Relaxed structures: P63mc InN(0001)A on P-3m1 PtS2(0001)

4 cells of InN(0001)A on 4 of PtS2(0001), with [1-210] along [11-20]; the film is strained by +0.4% and +0.4% in the plane and −0.3% along its normal. The learned potential PET-MAD placed the film on the substrate, for up to three pairs of terminations. DFT then relaxed up to 6 Å on each side of the interface, with the rest of the substrate held and the rest of the film rigid, and the same atoms of each slab alone.

The interface (32 In, 32 N, 20 Pt and 40 S atoms), relaxed in r2SCAN+rVV10:
124
Lattice="7.1123 0 0 -3.5561 6.1594 0 0 0 60.48" pbc="T T F"
S 1.774 1.02 7.119
S 5.33 1.02 7.119
S -0.004 4.1 7.119
S 3.552 4.1 7.119
Pt 1.774 3.072 8.355
Pt 5.33 3.072 8.355
Pt -0.004 6.152 8.355
Pt 3.552 6.152 8.355
S -0.004 2.048 9.568
S 3.552 2.048 9.568
S -1.782 5.128 9.568
S 1.774 5.128 9.568
S 1.778 1.027 12.202
S 5.334 1.027 12.202
S 0 4.106 12.202
S 3.556 4.106 12.202
Pt 0 0 13.427
Pt 3.556 0 13.427
Pt -1.778 3.08 13.427
Pt 1.778 3.08 13.427
S 0 2.053 14.652
S 3.556 2.053 14.652
S -1.778 5.133 14.652
S 1.778 5.133 14.652
S 1.778 1.027 17.295
S 5.334 1.027 17.295
S 0 4.106 17.295
S 3.556 4.106 17.295
Pt 0 0 18.52
Pt 3.556 0 18.52
Pt -1.778 3.08 18.52
Pt 1.778 3.08 18.52
S 0 2.053 19.745
S 3.556 2.053 19.745
S -1.778 5.133 19.745
S 1.778 5.133 19.745
S 1.778 1.027 22.389
S 5.334 1.027 22.389
S 0 4.106 22.389
S 3.556 4.106 22.389
Pt 0 0 23.614
Pt 3.556 0 23.614
Pt -1.778 3.08 23.614
Pt 1.778 3.08 23.614
S 0 2.053 24.839
S 3.556 2.053 24.839
S -1.778 5.133 24.839
S 1.778 5.133 24.839
S 0.017 0.013 27.723
S -1.747 3.064 27.73
S 1.778 3.061 27.723
S 0.018 6.151 27.689
Pt 1.776 5.136 28.949
Pt 0.014 2.047 29.016
Pt 3.569 2.022 28.952
Pt -1.743 5.141 28.952
S 3.571 4.1 30.029
S 1.799 1.016 30.27
S 5.34 1.014 30.274
S 0.015 4.11 30.274
N 3.563 4.105 31.613
In 3.56 2.133 32.866
In -1.843 5.093 32.865
In 1.851 5.093 32.858
In 0.003 2.054 33.073
N 3.56 0 33.382
N 0.003 0.024 33.622
N -1.754 3.068 33.626
N 1.761 3.068 33.622
In 0.007 6.158 35.655
In -1.774 3.079 35.798
In 1.786 3.079 35.796
In -3.55 6.156 35.796
N 3.562 2.028 36.397
N 0.007 2.051 36.425
N -1.752 5.143 36.397
N 1.764 5.143 36.397
In 0.006 2.052 38.589
In 3.562 2.052 38.589
In -1.772 5.131 38.589
In 1.784 5.131 38.589
N -1.772 3.078 39.272
N 1.784 3.078 39.272
N -3.55 6.158 39.272
N 0.006 6.158 39.272
In -1.772 3.078 41.441
In 1.784 3.078 41.441
In -3.55 6.158 41.441
In 0.006 6.158 41.441
N 0.006 2.052 42.124
N 3.562 2.052 42.124
N -1.772 5.131 42.124
N 1.784 5.131 42.124
In 0.006 2.052 44.293
In 3.562 2.052 44.293
In -1.772 5.131 44.293
In 1.784 5.131 44.293
N -1.772 3.078 44.976
N 1.784 3.078 44.976
N -3.55 6.158 44.976
N 0.006 6.158 44.976
In -1.772 3.078 47.145
In 1.784 3.078 47.145
In -3.55 6.158 47.145
In 0.006 6.158 47.145
N 0.006 2.052 47.828
N 3.562 2.052 47.828
N -1.772 5.131 47.828
N 1.784 5.131 47.828
In -0.012 2.063 49.995
In 3.583 2.062 49.996
In -1.771 5.108 49.995
In 1.786 5.13 49.978
N -1.77 3.078 50.636
N 1.785 3.095 50.665
N 0.022 6.148 50.664
N 3.549 6.15 50.664
In 0.208 0.116 52.818
In 3.371 0.108 52.819
In 1.79 2.846 52.82
In -1.767 3.078 52.856
N -0.02 2.071 53.425
N 3.6 2.065 53.417
N -1.77 5.096 53.419

The strained slab of P63mc InN(0001)A alone (32 In and 32 N atoms), relaxed in r2SCAN+rVV10:
64
Lattice="7.1123 0 0 -3.5561 6.1594 0 0 0 35.84" pbc="T T F"
N 3.571 4.099 6.971
In 3.57 2.23 8.137
In -1.924 5.033 8.137
In 1.953 5.033 8.137
N 0.014 6.152 8.61
In 0.014 2.046 8.769
N 0.015 0.007 9.08
N -1.752 3.065 9.08
N 1.78 3.066 9.08
In 0.014 6.152 10.934
In 1.815 3.086 11.229
In 5.325 3.085 11.229
In 3.57 6.126 11.229
N 0.014 2.046 11.839
N 3.57 1.993 11.815
N -1.718 5.152 11.815
N 1.747 5.152 11.815
In 0.014 2.045 13.994
In 3.57 2.045 13.994
In -1.764 5.125 13.994
In 1.792 5.125 13.994
N -1.764 3.072 14.677
N 1.792 3.072 14.677
N -3.542 6.151 14.677
N 0.014 6.151 14.677
In -1.764 3.072 16.846
In 1.792 3.072 16.846
In -3.542 6.151 16.846
In 0.014 6.151 16.846
N 0.014 2.045 17.529
N 3.57 2.045 17.529
N -1.764 5.125 17.529
N 1.792 5.125 17.529
In 0.014 2.045 19.698
In 3.57 2.045 19.698
In -1.764 5.125 19.698
In 1.792 5.125 19.698
N -1.764 3.072 20.381
N 1.792 3.072 20.381
N -3.542 6.151 20.381
N 0.014 6.151 20.381
In -1.764 3.072 22.551
In 1.792 3.072 22.551
In -3.542 6.151 22.551
In 0.014 6.151 22.551
N 0.014 2.045 23.233
N 3.57 2.045 23.233
N -1.764 5.125 23.233
N 1.792 5.125 23.233
In -0.004 2.056 25.4
In 3.591 2.055 25.401
In -1.763 5.102 25.401
In 1.794 5.123 25.383
N -1.762 3.071 26.041
N 1.793 3.088 26.07
N 0.03 6.141 26.069
N 3.557 6.143 26.069
In 0.216 0.109 28.223
In 3.379 0.101 28.224
In 1.798 2.839 28.225
In -1.759 3.072 28.261
N -0.013 2.064 28.831
N 3.608 2.058 28.822
N -1.762 5.089 28.824

The interface (32 In, 32 N, 20 Pt and 40 S atoms), relaxed in r2SCAN+rVV10:
124
Lattice="7.1123 0 0 -3.5561 6.1594 0 0 0 61.44" pbc="T T F"
S 1.774 1.02 6.653
S 5.33 1.02 6.653
S -0.004 4.1 6.653
S 3.552 4.1 6.653
Pt 1.774 3.072 7.889
Pt 5.33 3.072 7.889
Pt -0.004 6.152 7.889
Pt 3.552 6.152 7.889
S -0.004 2.048 9.102
S 3.552 2.048 9.102
S -1.782 5.128 9.102
S 1.774 5.128 9.102
S 1.778 1.027 11.736
S 5.334 1.027 11.736
S 0 4.106 11.736
S 3.556 4.106 11.736
Pt 0 0 12.961
Pt 3.556 0 12.961
Pt -1.778 3.08 12.961
Pt 1.778 3.08 12.961
S 0 2.053 14.186
S 3.556 2.053 14.186
S -1.778 5.133 14.186
S 1.778 5.133 14.186
S 1.778 1.027 16.829
S 5.334 1.027 16.829
S 0 4.106 16.829
S 3.556 4.106 16.829
Pt 0 0 18.054
Pt 3.556 0 18.054
Pt -1.778 3.08 18.054
Pt 1.778 3.08 18.054
S 0 2.053 19.279
S 3.556 2.053 19.279
S -1.778 5.133 19.279
S 1.778 5.133 19.279
S 1.778 1.027 21.923
S 5.334 1.027 21.923
S 0 4.106 21.923
S 3.556 4.106 21.923
Pt 0 0 23.148
Pt 3.556 0 23.148
Pt -1.778 3.08 23.148
Pt 1.778 3.08 23.148
S 0 2.053 24.373
S 3.556 2.053 24.373
S -1.778 5.133 24.373
S 1.778 5.133 24.373
S 3.56 4.1 27.041
S 1.77 1.026 27.054
S 5.355 1.032 27.054
S 0.003 4.079 27.055
Pt 0.004 0.012 28.284
Pt -1.76 3.066 28.285
Pt 1.767 3.062 28.284
Pt 0.004 6.152 28.278
S 3.559 2.061 29.493
S -1.788 5.119 29.493
S 1.79 5.121 29.489
S 0.002 2.047 29.567
In 3.557 2.013 32.229
In -1.756 5.13 32.229
In 1.758 5.129 32.228
N 1.794 1.002 32.674
N 5.319 1.002 32.674
N 0.001 4.109 32.673
N 3.556 4.091 32.685
In 1.75 1.026 34.822
In 5.364 1.026 34.822
In 0.001 4.055 34.821
In 3.557 4.089 34.923
N 3.557 2.028 35.519
N -1.77 5.119 35.519
N 1.772 5.12 35.519
N 0.001 2.036 35.554
In 0.001 2.036 37.697
In 3.557 2.036 37.697
In -1.777 5.115 37.697
In 1.779 5.115 37.697
N 1.779 1.009 38.38
N 5.335 1.009 38.38
N 0.001 4.089 38.38
N 3.557 4.089 38.38
In 1.779 1.009 40.549
In 5.335 1.009 40.549
In 0.001 4.089 40.549
In 3.557 4.089 40.549
N 0.001 2.036 41.232
N 3.557 2.036 41.232
N -1.777 5.115 41.232
N 1.779 5.115 41.232
In 0.001 2.036 43.401
In 3.557 2.036 43.401
In -1.777 5.115 43.401
In 1.779 5.115 43.401
N 1.779 1.009 44.084
N 5.335 1.009 44.084
N 0.001 4.089 44.084
N 3.557 4.089 44.084
In 1.779 1.009 46.254
In 5.335 1.009 46.254
In 0.001 4.089 46.254
In 3.557 4.089 46.254
N 0.001 2.036 46.936
N 3.557 2.036 46.936
N -1.777 5.115 46.936
N 1.779 5.115 46.936
In 0.002 2.035 49.095
In 3.558 2.039 49.127
In -1.779 5.113 49.127
In 1.783 5.113 49.127
N 1.77 1.014 49.728
N 5.345 1.015 49.728
N 0.001 4.077 49.73
N 3.557 4.089 49.742
In 1.794 1 51.929
In 5.326 1 51.929
In 0.003 4.1 51.932
In 3.56 4.087 51.983
N 3.56 2.035 52.373
N -1.776 5.113 52.378
N 1.783 5.112 52.373
N 0.004 2.033 52.601
In 0.004 2.024 54.791

The strained slab of P63mc InN(0001)A alone (32 In and 32 N atoms), relaxed in r2SCAN+rVV10:
64
Lattice="7.1123 0 0 -3.5561 6.1594 0 0 0 35.84" pbc="T T F"
In 3.559 1.978 6.686
In -1.731 5.138 6.684
In 1.738 5.134 6.685
N 1.747 1.024 6.999
N 5.369 1.021 7
N 0.003 4.049 6.999
N 3.56 4.082 7.003
In 1.743 1.024 9.165
In 5.375 1.024 9.166
In 0.003 4.038 9.165
In 3.56 4.082 9.285
N 0.003 2.029 9.904
N 3.559 2.02 9.856
N -1.767 5.113 9.857
N 1.773 5.113 9.856
In 0.003 2.028 12.042
In 3.559 2.028 12.042
In -1.775 5.108 12.042
In 1.781 5.108 12.042
N 1.781 1.001 12.725
N 5.337 1.001 12.725
N 0.003 4.081 12.725
N 3.559 4.081 12.725
In 1.781 1.001 14.895
In 5.337 1.001 14.895
In 0.003 4.081 14.895
In 3.559 4.081 14.895
N 0.003 2.028 15.577
N 3.559 2.028 15.577
N -1.775 5.108 15.577
N 1.781 5.108 15.577
In 0.003 2.028 17.747
In 3.559 2.028 17.747
In -1.775 5.108 17.747
In 1.781 5.108 17.747
N 1.781 1.001 18.429
N 5.337 1.001 18.429
N 0.003 4.081 18.429
N 3.559 4.081 18.429
In 1.781 1.001 20.599
In 5.337 1.001 20.599
In 0.003 4.081 20.599
In 3.559 4.081 20.599
N 0.003 2.028 21.281
N 3.559 2.028 21.281
N -1.775 5.108 21.281
N 1.781 5.108 21.281
In 0.004 2.028 23.44
In 3.56 2.032 23.472
In -1.777 5.105 23.472
In 1.785 5.106 23.472
N 1.772 1.007 24.073
N 5.347 1.007 24.073
N 0.003 4.07 24.076
N 3.56 4.081 24.088
In 1.796 0.993 26.275
In 5.328 0.992 26.274
In 0.005 4.093 26.278
In 3.563 4.08 26.328
N 3.563 2.028 26.718
N -1.774 5.105 26.723
N 1.785 5.104 26.718
N 0.006 2.026 26.946
In 0.006 2.016 29.136
